Relaxed point defects in BaCsTa2FO6 (P4/mmm)

Each is one defect in a periodic cell, named by the atoms that it adds and removes. Nearby atoms may have rearranged, and its site needn't be the most stable one. Unless it was free, the lattice is the bulk crystal's, which may come from another functional.

O in place of one Cs atom (Ba8Cs7F8O49Ta16, charge -1), loosely relaxed in r2SCAN:
88
Lattice="7.7564 7.7564 0 -7.7564 7.7564 0 0 0 11.9029" pbc="T T T"
Ba -3.855 3.895 0.002
Ba 0.016 3.896 0.009
F -1.91 5.84 0.01
F 1.919 5.839 0.011
Ba -3.852 7.768 0.009
Ba 0.015 7.767 0.013
F -5.808 9.699 0.006
F -1.911 9.672 0.013
Ba -3.889 11.616 0.01
F -1.915 13.59 0.1
O 3.881 5.834 2.002
O 5.838 7.799 1.969
O -1.915 11.63 2.008
O 0.05 13.587 1.963
O 0.021 1.963 2.093
O -1.923 3.895 2.064
O 1.958 3.891 2.069
O -3.855 5.827 2.062
O 0.017 5.829 2.096
O -5.788 7.77 2.093
O -1.92 7.765 2.099
O 1.953 7.771 2.09
O -3.858 9.705 2.065
O 0.022 9.702 2.089
O 3.89 9.712 2.051
O 1.961 11.64 2.056
Ta -1.905 13.6 2.334
Ta -1.928 1.957 2.539
Ta -5.792 5.822 2.541
Ta -1.921 5.828 2.569
Ta 1.962 5.828 2.558
Ta -5.796 9.709 2.564
Ta -1.921 9.71 2.558
Ta 1.959 9.709 2.569
O -1.86 13.637 4.108
O -1.934 5.812 4.339
O 1.988 5.82 4.326
O -1.93 9.734 4.327
O 1.973 9.719 4.337
O 5.769 9.727 4.304
O -5.748 9.751 4.328
O 1.974 13.521 4.304
O -1.824 13.668 5.452
Cs 0.019 3.608 5.946
Cs -3.836 3.924 5.942
Cs -4.14 7.763 5.949
Cs 3.895 3.894 5.989
Cs -0.01 7.726 5.955
Cs 3.989 7.851 6.06
Cs 0.11 11.724 6.058
O -1.977 2.014 7.604
O -5.741 5.777 7.602
O -1.933 5.819 7.577
O 1.988 5.821 7.608
O -1.933 9.741 7.608
O 1.968 9.717 7.587
O -5.748 9.76 7.585
O 5.707 5.711 7.719
Ta -1.924 5.828 9.347
Ta -5.795 9.713 9.349
Ta -1.925 1.959 9.368
Ta -5.794 5.826 9.365
Ta 1.957 5.826 9.377
Ta -1.925 9.709 9.377
Ta 1.958 9.709 9.356
Ta -1.941 13.568 9.45
O 0.021 1.962 9.816
O 0.015 5.832 9.83
O -5.79 7.773 9.813
O -1.92 7.767 9.828
O 1.954 7.771 9.831
O 0.02 9.704 9.833
O 1.961 11.642 9.848
O -1.921 3.898 9.854
O 1.954 3.888 9.857
O -3.854 5.831 9.855
O 5.826 7.776 9.859
O -3.864 9.705 9.86
O 3.89 9.712 9.854
O -1.924 11.629 9.945
O 0.023 13.578 9.862
O 3.877 5.827 9.951
F -1.91 1.976 11.881
F -5.773 5.838 11.882
Ba -7.711 7.798 11.878
Ba 3.868 7.799 11.897
F 1.949 9.7 11.9
Ba 0.048 11.616 11.894

O in place of one Ba atom (Ba7Cs8F8O49Ta16, charge -4), loosely relaxed in r2SCAN:
88
Lattice="7.7564 7.7564 0 -7.7564 7.7564 0 0 0 11.9029" pbc="T T T"
Ba -0.023 3.751 0
F -1.95 5.804 0.035
Ba -3.995 7.74 0.001
Ba 0.026 7.791 0.035
F 1.95 9.71 0.008
Ba 3.875 11.621 0.02
F -5.796 5.828 0.073
F 2.028 5.826 0.064
F -1.934 9.805 0.063
F -1.948 1.969 0.168
F -2.248 13.155 0.694
O -0.024 5.79 2.007
O -1.958 7.737 2.002
O -1.964 3.873 2.126
O 1.944 3.878 2.104
O -3.887 5.805 2.093
O 1.894 7.748 2.109
O -3.88 9.689 2.09
O -0.03 9.704 2.088
O 3.864 9.682 2.118
O 1.938 11.633 2.088
O 0.009 1.986 2.213
O 5.781 7.734 2.242
O -5.787 7.763 2.199
O -0.021 13.509 2.254
Ta -1.945 5.814 2.521
O 3.829 5.839 2.523
Ta 1.928 9.7 2.537
Ta 1.923 1.922 2.598
Ta 1.904 5.823 2.616
Ta 5.834 9.648 2.573
Ta -1.94 9.658 2.635
Ta 1.899 13.592 2.568
O -1.976 11.583 2.654
Ta -1.925 13.582 2.77
O -5.803 5.821 4.35
O -1.905 5.865 4.307
O 1.906 9.698 4.319
O 1.697 5.829 4.387
O -1.926 9.386 4.397
O -5.794 9.705 4.377
O 5.821 9.679 4.358
O 5.939 5.983 4.549
Cs 3.863 11.639 5.651
Cs 0.021 3.926 5.915
Cs -3.827 11.659 5.857
Cs -3.855 7.763 5.97
Cs 0.05 7.805 6.04
Cs 3.934 7.749 6.095
Cs 0.01 11.713 6.115
Cs 7.74 7.768 6.152
O -2.045 2.503 7.383
O -5.394 5.714 7.408
O -2.061 13.399 7.377
O 2.025 2.026 7.533
O 1.906 5.825 7.615
O -1.875 5.889 7.647
O -1.93 9.694 7.627
O 1.958 9.711 7.644
O 5.616 7.902 8.735
O 0.124 13.298 9.024
Ta -1.968 1.993 9.088
Ta -5.752 5.789 9.154
Ta 5.862 5.884 9.231
Ta 1.9 1.906 9.303
Ta -1.919 5.834 9.428
Ta 1.963 5.819 9.395
Ta -1.938 9.738 9.408
Ta 1.975 9.713 9.425
O -0.053 1.96 9.554
O -5.812 7.713 9.558
O 1.916 3.865 9.836
O 3.879 5.81 9.799
O -3.898 9.677 9.842
O -1.972 11.652 9.843
O -1.927 3.918 9.887
O 0.028 5.839 9.934
O -3.84 5.85 9.88
O -1.911 7.795 9.931
O 1.963 7.766 9.861
O 0.019 9.75 9.865
O 3.927 9.705 9.858
O 2.034 11.648 9.859
O 6.431 6.69 10.813
F 1.892 1.896 11.826
Ba -0.075 11.991 11.8
Ba 3.779 3.797 11.874
Ba 4.23 7.64 11.856

O in place of one Ba atom (Ba7Cs8F8O49Ta16, charge -3, atomic moments summing to 0.9 μB), loosely relaxed in r2SCAN:
88
Lattice="7.7564 7.7564 0 -7.7564 7.7564 0 0 0 11.9029" pbc="T T T"
Ba -0.008 3.733 0.009
F -1.929 5.801 0.048
F 1.964 5.8 0.033
Ba -3.983 7.747 0.011
Ba 0.013 7.747 0.022
F -5.798 9.713 0.002
F -1.931 9.697 0.031
F 1.968 9.696 0.031
Ba -3.866 11.639 0.025
Ba 3.893 11.618 0.027
Ba -0.006 11.766 0.009
F 1.955 13.541 0.023
Ba 3.996 7.743 0.076
F -1.973 1.981 0.265
F -1.971 13.51 0.265
O 1.943 3.867 2.121
O -3.874 5.806 2.093
O -0.004 5.803 2.08
O -1.942 7.749 2.061
O 1.924 7.747 2.116
O -3.874 9.691 2.091
O -0.004 9.692 2.077
O 1.942 11.626 2.125
O 0.008 1.973 2.247
O -1.949 3.889 2.159
O 3.859 5.796 2.161
O -5.775 7.749 2.199
O 3.859 9.697 2.163
O -1.947 11.604 2.157
O 5.767 7.746 2.286
O 0.008 13.522 2.251
Ta -5.827 5.83 2.594
Ta -1.942 5.814 2.566
Ta 1.934 5.801 2.578
Ta -5.828 9.665 2.596
Ta -1.942 9.68 2.568
Ta 1.934 9.691 2.582
Ta 5.835 9.675 2.604
Ta -1.922 13.573 2.603
O -1.929 5.866 4.349
O -1.951 1.965 4.391
O -5.771 5.815 4.375
O 1.898 5.819 4.36
O -1.93 9.626 4.35
O -5.775 9.677 4.377
O 1.897 9.669 4.363
O -1.956 13.52 4.389
Cs -3.88 3.887 5.917
Cs 3.889 7.735 5.926
Cs -3.884 11.593 5.926
Cs 0.027 3.899 5.951
Cs -3.863 7.74 6.023
Cs -0.002 7.753 6.041
Cs 7.728 7.754 5.991
Cs 0.029 11.612 5.955
O -1.938 2.402 7.514
O -1.953 13.111 7.511
O -5.715 5.784 7.566
O -1.921 5.783 7.646
O 1.934 5.837 7.619
O -5.737 9.713 7.569
O -1.914 9.71 7.647
O 1.94 9.669 7.621
O 5.661 7.761 8.314
Ta 5.84 5.878 9.226
Ta 5.843 9.598 9.216
Ta -5.815 5.822 9.345
Ta -5.82 9.676 9.349
Ta -1.93 5.762 9.428
Ta 1.969 5.812 9.4
Ta -1.928 9.727 9.429
Ta 1.974 9.689 9.401
O 0.004 1.99 9.646
O 0.012 13.498 9.625
O -5.771 7.748 9.715
O 1.978 3.88 9.844
O 3.917 5.844 9.826
O 3.925 9.65 9.831
O 1.99 11.619 9.849
O -1.941 3.855 9.922
O -3.867 5.812 9.883
O 0.027 5.802 9.89
O -1.919 7.752 9.882
O 1.95 7.751 9.884
O -3.868 9.694 9.872
O 0.03 9.705 9.889
O -1.94 11.653 9.919
O 5.98 7.728 10.298

O in place of one Ta atom (Ba8Cs8F8O49Ta15, charge -1, atomic moments summing to 1.7 μB), loosely relaxed in r2SCAN:
88
Lattice="7.7564 7.7564 0 -7.7564 7.7564 0 0 0 11.9029" pbc="T T T"
F -1.932 5.823 0.015
F -1.93 13.569 0.015
F -1.87 1.939 0.093
Ba 0.081 3.882 0.052
Ba 3.825 3.853 0.065
Ba -7.674 7.754 0.053
Ba -3.932 7.784 0.067
O 1.958 4.13 1.914
O -5.798 7.504 1.921
O 1.959 7.799 2.004
O 0.015 9.694 2.036
O 1.959 11.59 2.008
O 0.03 1.939 2.07
O -1.86 3.854 2.138
O -3.833 5.711 2.122
O -0.034 5.938 2.099
O 3.925 5.922 2.121
O 5.898 7.779 2.139
O -3.719 9.698 2.106
O 3.904 9.694 2.105
O -0.033 13.452 2.097
O -1.988 7.777 2.159
O -1.987 11.612 2.161
Ta 1.933 9.693 2.54
Ta -1.936 5.797 2.607
Ta 1.941 5.838 2.586
Ta 5.821 5.835 2.607
Ta 5.775 9.694 2.62
Ta 1.94 13.55 2.589
Ta -1.858 9.693 2.667
O 1.293 1.939 2.907
O 1.088 1.942 4.151
O 1.911 9.688 4.319
O 1.921 5.75 4.383
O -1.939 5.792 4.384
O 5.819 5.838 4.385
O -5.84 5.875 4.387
O 5.794 9.693 4.39
O -1.862 9.69 4.451
Cs 3.847 3.877 5.885
Cs -3.912 7.757 5.886
Cs 0.019 7.748 5.997
Cs 3.846 7.734 5.954
Cs 0.019 11.643 5.997
Cs 3.846 11.655 5.955
Cs -0.067 3.953 6.113
Cs -0.067 15.44 6.111
O 1.94 1.941 7.527
O 1.983 9.697 7.549
O -5.785 5.806 7.567
O -1.975 5.844 7.578
O 1.969 5.838 7.568
O 5.78 5.801 7.578
O -1.937 9.701 7.566
O 5.788 9.699 7.561
Ta -1.929 1.941 9.335
Ta -5.804 5.814 9.347
Ta 1.952 5.825 9.348
Ta -5.807 9.697 9.32
Ta -1.938 9.698 9.342
Ta 1.959 9.697 9.327
Ta -1.943 5.828 9.354
Ta -1.943 13.567 9.354
O 0 1.94 9.769
O -1.926 3.877 9.824
O 1.947 3.886 9.759
O -3.866 5.816 9.84
O 0.003 5.822 9.798
O 3.891 5.821 9.839
O -5.809 7.751 9.76
O -1.93 7.757 9.826
O 1.959 7.77 9.788
O 5.831 7.761 9.825
O -3.869 9.697 9.766
O 0.02 9.697 9.782
O 3.899 9.696 9.848
O -1.929 11.637 9.825
O 1.959 11.623 9.786
O 0.004 13.571 9.797
F -5.809 9.697 11.637
F 1.948 5.886 11.745
F 1.948 13.507 11.746
F -1.925 9.697 11.803
Ba -3.851 3.88 11.9
Ba 0 7.761 11.879
Ba 3.907 7.755 11.9
F 1.96 9.696 11.86
Ba 0.001 11.631 11.879

O in place of one Ta atom (Ba8Cs8F8O49Ta15, charge -3, atomic moments summing to 1.7 μB), loosely relaxed in r2SCAN:
88
Lattice="7.7564 7.7564 0 -7.7564 7.7564 0 0 0 11.9029" pbc="T T T"
Ba -3.866 3.89 0.01
Ba -0.01 7.744 0.011
Ba 3.891 7.744 0.01
Ba -0.009 11.646 0.01
Ba 0.051 3.829 0.149
Ba 3.829 3.829 0.149
Ba -3.927 7.805 0.15
Ba -7.705 7.805 0.15
O -0.215 1.938 1.926
O 1.941 4.089 1.931
O -5.816 7.54 1.93
O -3.661 9.694 1.927
O 1.94 7.771 2.013
O 0.016 9.694 2.015
O 3.865 9.694 2.015
O 1.94 11.617 2.013
O -1.986 3.9 2.116
O -3.853 5.767 2.111
O -0.022 5.864 2.11
O 3.903 5.864 2.11
O -1.889 7.732 2.117
O 5.77 7.732 2.116
O -1.89 11.656 2.116
O -0.022 13.524 2.111
Ta 1.94 9.693 2.505
Ta -1.919 1.938 2.593
Ta -5.816 5.833 2.589
Ta -1.938 5.816 2.605
Ta 1.94 5.797 2.589
Ta -1.956 9.694 2.593
Ta -1.938 13.572 2.605
O 1.936 1.949 3.352
O 1.94 9.69 4.298
O -1.845 1.937 4.399
O 1.94 5.727 4.395
O -1.937 5.813 4.393
O -5.816 5.902 4.396
O -2.031 9.694 4.399
O -1.939 13.57 4.393
O 1.946 1.945 4.597
Cs 0.01 7.766 5.915
Cs 3.871 7.766 5.915
Cs 0.011 11.626 5.916
Cs 3.869 11.626 5.916
Cs -0.04 3.921 6.028
Cs 3.921 3.921 6.029
Cs -3.836 7.716 6.023
Cs -0.038 15.473 6.022
O 1.941 1.941 7.538
O 1.941 9.697 7.526
O -1.939 5.822 7.565
O 5.821 5.822 7.565
O 1.94 5.852 7.562
O -1.907 9.697 7.562
O 5.788 9.697 7.562
O 1.941 13.545 7.562
Ta -1.939 1.94 9.347
Ta 1.941 1.94 9.333
Ta -5.816 5.817 9.348
Ta 1.94 5.819 9.347
Ta 5.819 5.819 9.35
Ta -1.937 9.696 9.347
Ta 1.941 9.696 9.313
Ta -1.938 5.819 9.35
O 1.941 3.887 9.747
O -5.816 7.749 9.748
O -0.007 1.94 9.752
O -1.943 3.883 9.789
O -3.874 5.813 9.796
O -0.002 5.822 9.795
O 3.883 5.822 9.794
O -1.933 7.754 9.791
O 1.94 7.769 9.783
O 5.814 7.754 9.791
O -3.869 9.696 9.752
O 0.014 9.696 9.786
O 3.866 9.696 9.786
O -1.933 11.639 9.788
O 1.94 11.622 9.782
O -0.002 13.57 9.796
F 1.94 1.939 11.613
F 1.94 5.873 11.748
F -1.881 9.696 11.739
F 5.762 9.696 11.739
F 1.94 13.517 11.747
F 1.941 9.695 11.827
F -1.938 5.817 11.872
F -1.938 13.573 11.872

O in place of one Ta atom (Ba8Cs8F8O49Ta15, charge -2, atomic moments summing to 0.9 μB), loosely relaxed in r2SCAN:
88
Lattice="7.7564 7.7564 0 -7.7564 7.7564 0 0 0 11.9029" pbc="T T T"
Ba -3.849 3.881 0.007
Ba -0.003 7.756 0.008
Ba 3.908 7.753 0.007
Ba -0.002 11.635 0.008
F -1.865 1.939 0.075
Ba 0.093 3.877 0.075
Ba -7.662 7.758 0.075
Ba -3.907 7.804 0.148
Ba -3.906 11.589 0.147
O 1.969 4.127 1.901
O -5.786 7.507 1.903
O 1.948 7.792 2.013
O -3.695 9.696 1.954
O -0.013 9.694 2.027
O 1.947 11.597 2.014
O 0.01 1.937 2.132
O -1.865 3.842 2.125
O -3.82 5.699 2.125
O -0.003 5.878 2.099
O 3.936 5.934 2.125
O -1.902 7.726 2.147
O 5.891 7.791 2.125
O 3.866 9.695 2.086
O -1.902 11.664 2.146
O -0.003 13.513 2.099
Ta 1.873 9.694 2.528
Ta -5.798 5.811 2.588
Ta -1.908 5.814 2.609
Ta 1.959 5.822 2.587
Ta -1.994 9.695 2.61
Ta 5.724 9.695 2.624
Ta -1.908 13.575 2.609
O 1.24 1.939 2.952
O 1.042 1.943 4.216
O 1.865 9.692 4.316
O 1.939 5.732 4.39
O -1.912 5.805 4.392
O -5.818 5.901 4.39
O -2.061 9.694 4.415
O 5.696 9.694 4.395
O -1.911 13.583 4.392
Cs 3.857 3.878 5.926
Cs -3.899 7.757 5.928
Cs -0.017 7.776 5.94
Cs -0.017 11.616 5.941
Cs 3.832 7.74 5.954
Cs 3.83 11.651 5.952
Cs -0.054 3.968 6.127
Cs -0.054 15.426 6.124
O -5.797 9.698 7.537
O -1.955 5.835 7.577
O 5.802 5.807 7.577
O 1.954 5.852 7.57
O -1.915 9.698 7.567
O 1.982 9.698 7.552
O 5.786 9.698 7.565
O 1.954 13.545 7.57
Ta -1.922 1.94 9.343
Ta -5.794 9.697 9.332
Ta -1.927 9.697 9.349
Ta 1.961 9.697 9.335
Ta -5.8 5.813 9.354
Ta -1.934 5.825 9.359
Ta 1.956 5.823 9.354
Ta -1.934 13.568 9.359
O 0.007 1.94 9.757
O -1.921 3.875 9.819
O 1.956 3.887 9.756
O -3.859 5.807 9.816
O 0.01 5.815 9.806
O 3.898 5.829 9.816
O -5.8 7.749 9.756
O -1.916 7.753 9.803
O 1.962 7.771 9.794
O 5.835 7.762 9.819
O -3.857 9.696 9.772
O 0.031 9.696 9.784
O -1.916 11.64 9.802
O 1.962 11.622 9.794
O 0.011 13.578 9.806
O 3.902 9.696 9.85
F 1.931 1.939 11.63
F 1.958 5.892 11.737
F 1.959 13.5 11.737
F -1.879 9.696 11.761
F 1.956 9.696 11.849
F -1.92 5.808 11.896
F -1.919 13.583 11.896

O in place of one Ta atom (Ba8Cs8F8O49Ta15, charge -4, atomic moments summing to 0.8 μB), loosely relaxed in r2SCAN:
88
Lattice="7.7564 7.7564 0 -7.7564 7.7564 0 0 0 11.9029" pbc="T T T"
Ba 0.056 0.057 0.167
Ba 0.061 3.818 0.168
Ba -3.937 7.82 0.175
Ba -3.932 11.579 0.163
O -0.221 1.936 1.931
O 1.946 4.102 1.929
O -5.822 7.533 1.94
O -3.653 9.703 1.936
O 1.937 7.779 1.964
O 0.022 9.695 1.961
O 3.856 9.697 1.964
O 1.941 11.613 1.963
O -1.991 3.907 2.084
O -3.85 5.766 2.084
O -0.028 5.87 2.08
O 3.901 5.87 2.089
O -1.885 7.729 2.088
O 5.766 7.733 2.095
O -1.885 11.657 2.091
O -0.021 13.521 2.093
Ta 1.94 9.696 2.47
Ta -1.933 1.945 2.565
Ta -5.811 5.82 2.573
Ta -1.939 5.817 2.586
Ta 1.933 5.813 2.565
Ta -1.94 9.689 2.57
Ta -1.939 13.572 2.574
O 1.938 9.693 4.262
O -1.951 1.951 4.371
O -1.939 5.815 4.373
O 1.926 5.824 4.371
O -1.92 9.683 4.376
O -1.943 13.567 4.36
O 1.951 13.554 4.378
O 1.473 2.386 4.517
O -5.351 9.2 4.627
Cs 0.089 0.092 5.717
Cs -3.981 11.526 5.7
Cs 3.939 7.692 5.946
Cs 0.05 7.8 5.888
Cs 3.836 11.583 5.885
Cs -0.062 11.697 5.95
Cs -0.104 3.985 6.086
Cs -3.753 7.628 6.131
O 1.942 9.698 7.524
O 1.919 1.963 7.56
O -1.924 5.807 7.591
O 1.94 5.843 7.564
O 5.818 5.828 7.55
O -1.901 9.698 7.558
O 5.797 9.702 7.567
O 1.941 13.542 7.56
Ta -1.931 1.937 9.349
Ta 1.937 1.945 9.341
Ta -5.82 5.826 9.342
Ta 1.946 5.812 9.346
Ta 5.82 5.821 9.329
Ta -1.943 9.702 9.34
Ta 1.941 9.698 9.31
Ta -1.934 5.816 9.371
O -0.009 1.942 9.784
O -1.942 3.879 9.803
O 1.94 3.891 9.778
O -3.876 5.815 9.793
O 0.003 5.823 9.804
O 3.886 5.827 9.79
O -5.816 7.75 9.753
O -1.932 7.758 9.787
O 1.941 7.768 9.774
O 5.812 7.753 9.789
O -3.868 9.697 9.755
O 0.014 9.698 9.778
O 3.869 9.696 9.779
O -1.929 11.643 9.78
O 1.941 11.625 9.774
O -0.004 13.568 9.79
F -5.81 9.691 11.631
F 1.944 5.882 11.744
F -1.881 9.7 11.733
F 1.939 13.52 11.738
F 1.94 9.696 11.791
F 5.754 9.694 11.754
Ba -3.867 3.891 11.892
F -1.942 5.823 11.855
Ba -0.012 7.747 11.891
Ba 3.895 7.745 11.894
Ba -0.012 11.651 11.891
F -1.937 13.575 11.874

Cs in place of one O atom (Ba8Cs9F8O47Ta16, charge +1), loosely relaxed in r2SCAN:
88
Lattice="7.7564 7.7564 0 -7.7564 7.7564 0 0 0 11.9029" pbc="T T T"
O -1.901 3.888 1.997
O 1.901 3.888 1.997
O -3.852 5.819 1.969
O 0 5.831 2.046
O 3.851 5.819 1.969
O -1.933 7.76 2.043
O 1.932 7.76 2.043
O -3.856 9.693 1.962
O 3.856 9.693 1.962
O -1.953 11.615 1.969
O 1.952 11.615 1.969
O -5.853 7.775 2.088
O 5.853 7.775 2.088
O 0 9.707 2.062
O 0 13.556 2.056
Ta -5.768 5.767 2.441
Ta 5.767 5.768 2.441
Ta -1.926 5.833 2.51
Ta 1.926 5.832 2.51
Ta -1.931 9.688 2.505
Ta 1.931 9.688 2.505
Ta -5.759 9.751 2.481
Ta 5.759 9.751 2.48
O -1.937 2.061 4.25
O -2.05 13.459 4.213
O 2.049 13.459 4.213
O 1.935 2.061 4.25
O -1.954 5.825 4.281
O 1.954 5.825 4.281
O -1.97 9.703 4.279
O 1.969 9.703 4.279
Cs -0.001 15.462 4.375
Cs -3.87 3.882 5.922
Cs 0 3.891 5.914
Cs 3.869 3.881 5.92
Cs -3.882 7.764 5.919
Cs 0 7.76 5.914
Cs 3.883 7.763 5.92
Cs 0 11.628 5.913
Cs -0.002 0.022 7.466
O -1.958 5.831 7.536
O 1.957 5.831 7.536
O -1.951 9.715 7.539
O 1.95 9.716 7.539
O -2.04 2.039 7.602
O 2.04 2.039 7.603
O -5.725 5.735 7.599
O 5.725 5.734 7.598
Ta -1.932 5.837 9.308
Ta 1.931 5.837 9.308
Ta -1.929 9.696 9.311
Ta 1.929 9.696 9.311
Ta -1.989 1.996 9.376
Ta 1.988 1.996 9.377
Ta -5.771 5.78 9.373
Ta 5.77 5.78 9.373
O 0 1.952 9.764
O -1.942 3.911 9.834
O 1.942 3.911 9.835
O -3.858 5.823 9.845
O 0 5.832 9.766
O 3.857 5.823 9.845
O -5.815 7.765 9.763
O -1.94 7.766 9.777
O 1.939 7.766 9.777
O 5.814 7.765 9.763
O -3.855 9.708 9.847
O 0 9.702 9.773
O 3.855 9.708 9.846
O -1.944 11.623 9.842
O 1.944 11.622 9.843
O 0 13.578 9.765
Ba -0.001 0.025 11.881
F -1.939 1.939 11.855
F 1.939 1.939 11.857
Ba -3.872 3.884 11.859
Ba -0.001 3.893 11.869
Ba 3.873 3.884 11.859
F -5.822 5.84 11.872
F -1.913 5.84 11.864
F 1.913 5.841 11.864
F 5.822 5.839 11.871
Ba -3.856 7.764 11.858
Ba -0.001 7.76 11.858
Ba 3.857 7.764 11.858
F -1.907 9.679 11.856
F 1.907 9.678 11.856
Ba 0 11.623 11.86

Cs in place of one O atom (Ba8Cs9F8O47Ta16, charge +3), loosely relaxed in r2SCAN:
88
Lattice="7.7564 7.7564 0 -7.7564 7.7564 0 0 0 11.9029" pbc="T T T"
F -1.931 5.825 0.005
F 1.93 5.825 0.006
F -1.875 1.946 0.096
F 1.875 1.947 0.094
O -3.718 9.722 1.935
O 3.718 9.722 1.935
O -1.789 3.797 2.031
O 1.789 3.797 2.033
O -3.862 5.811 2.002
O 0 5.825 2.03
O 3.861 5.811 2.002
O -5.933 7.88 2.047
O 5.932 7.88 2.048
O 0 9.694 1.963
O 0 13.625 2.022
O -1.923 7.758 2.112
O 1.923 7.758 2.113
O -1.905 11.624 2.06
O 1.905 11.624 2.06
Ta -1.96 13.531 2.446
Ta 1.96 13.531 2.445
Ta -1.916 5.817 2.514
Ta 1.915 5.817 2.514
Ta -5.475 9.732 2.461
Ta 5.473 9.733 2.463
Ta -1.827 9.679 2.565
Ta 1.827 9.679 2.565
O -5.789 5.816 4.211
O 5.789 5.815 4.212
O -5.509 9.753 4.232
O 5.511 9.754 4.232
Cs 0.001 0.187 4.303
O -1.934 5.774 4.276
O 1.934 5.773 4.276
O -1.837 9.701 4.329
O 1.835 9.701 4.329
Cs -0.001 3.909 5.934
Cs -3.841 11.657 5.945
Cs 3.842 11.656 5.943
Cs -3.84 7.74 5.967
Cs 3.838 7.741 5.966
Cs 0 7.764 5.973
Cs 0 11.665 5.968
Cs 0.001 15.49 7.415
O -1.938 5.801 7.517
O 1.938 5.801 7.517
O -1.964 9.716 7.541
O 1.964 9.716 7.541
O -2.029 2.033 7.567
O 2.029 2.033 7.565
O -5.718 5.73 7.584
O 5.718 5.73 7.585
Ta -1.986 1.99 9.334
Ta 1.985 1.989 9.333
Ta -1.929 5.827 9.284
Ta 1.928 5.827 9.284
Ta -1.931 9.69 9.307
Ta 1.931 9.69 9.307
Ta -5.764 5.772 9.352
Ta 5.763 5.771 9.353
O -0.001 1.945 9.757
O -1.948 3.899 9.832
O 1.947 3.899 9.831
O -3.853 5.818 9.833
O 0 5.814 9.776
O 3.852 5.818 9.833
O -5.811 7.764 9.756
O -1.939 7.752 9.766
O 1.938 7.752 9.766
O 5.81 7.764 9.756
O 0 9.7 9.758
O -1.949 11.623 9.84
O 1.948 11.623 9.839
O -0.001 13.578 9.759
O -3.87 9.702 9.853
O 3.869 9.702 9.854
Ba 0.001 15.482 11.749
Ba -3.895 3.894 11.813
Ba 0 3.935 11.772
Ba 3.894 3.894 11.812
Ba -3.834 7.75 11.806
Ba 3.832 7.749 11.806
Ba 0 7.752 11.831
F -1.907 9.678 11.845
F 1.906 9.678 11.846
Ba 0 11.62 11.828
F -5.807 5.839 11.893
F 5.807 5.839 11.893

Cs in place of one O atom (Ba8Cs9F8O47Ta16, charge +2, atomic moments summing to 0.4 μB), loosely relaxed in r2SCAN:
88
Lattice="7.7564 7.7564 0 -7.7564 7.7564 0 0 0 11.9029" pbc="T T T"
F -1.906 1.94 0.034
F 1.906 1.94 0.034
O -1.867 3.862 1.998
O 1.867 3.863 1.998
O -3.858 5.818 1.982
O 0 5.836 2.037
O 3.857 5.818 1.982
O -3.807 9.709 1.967
O 0 9.698 2.019
O 3.807 9.709 1.967
O -1.935 11.615 2.001
O 1.934 11.615 2.001
O 0 13.583 2.041
O -5.88 7.809 2.06
O -1.938 7.764 2.073
O 1.937 7.764 2.073
O 5.88 7.809 2.06
Ta -1.978 13.525 2.441
Ta 1.978 13.525 2.441
Ta -1.922 5.827 2.511
Ta 1.922 5.828 2.511
Ta -5.634 9.74 2.46
Ta -1.883 9.686 2.533
Ta 1.882 9.686 2.533
Ta 5.633 9.74 2.46
O -5.741 5.746 4.211
O 5.74 5.746 4.21
O -5.675 9.786 4.229
O 5.674 9.786 4.229
Cs 0 0.047 4.335
O -1.942 5.798 4.278
O 1.942 5.799 4.278
O -1.903 9.708 4.301
O 1.902 9.708 4.301
Cs -3.891 3.892 5.932
Cs 0 3.893 5.911
Cs 3.891 3.892 5.932
Cs -3.861 7.753 5.94
Cs 0 7.761 5.944
Cs 3.861 7.753 5.94
Cs 0 11.649 5.947
Cs 0 0.003 7.448
O -1.945 5.81 7.53
O 1.944 5.81 7.53
O -1.96 9.716 7.541
O 1.96 9.717 7.541
O -2.033 2.039 7.588
O 2.033 2.039 7.588
O -5.721 5.736 7.594
O 5.721 5.736 7.594
Ta -1.929 5.832 9.299
Ta 1.929 5.832 9.299
Ta -1.931 9.693 9.309
Ta 1.931 9.693 9.309
Ta -1.988 1.994 9.358
Ta 1.987 1.994 9.358
Ta -5.766 5.776 9.365
Ta 5.766 5.776 9.365
O 0 1.949 9.769
O -1.945 3.905 9.841
O 1.944 3.905 9.841
O -3.855 5.822 9.84
O 0 5.82 9.779
O 3.854 5.822 9.84
O -5.814 7.766 9.764
O -1.938 7.76 9.77
O 1.937 7.76 9.769
O 5.813 7.766 9.764
O 0 9.703 9.766
O -1.946 11.623 9.84
O 1.946 11.623 9.84
O 0 13.582 9.766
O -3.863 9.705 9.854
O 3.862 9.705 9.854
Ba -3.882 3.891 11.841
Ba 0 3.919 11.826
Ba 3.882 3.891 11.841
Ba -3.846 7.756 11.836
Ba 0 7.759 11.845
Ba 3.846 7.756 11.836
Ba 0 11.62 11.844
Ba 0 15.505 11.816
F -5.817 5.836 11.876
F -1.921 5.841 11.883
F 1.92 5.841 11.883
F 5.816 5.836 11.875
F -1.913 9.678 11.854
F 1.912 9.678 11.855
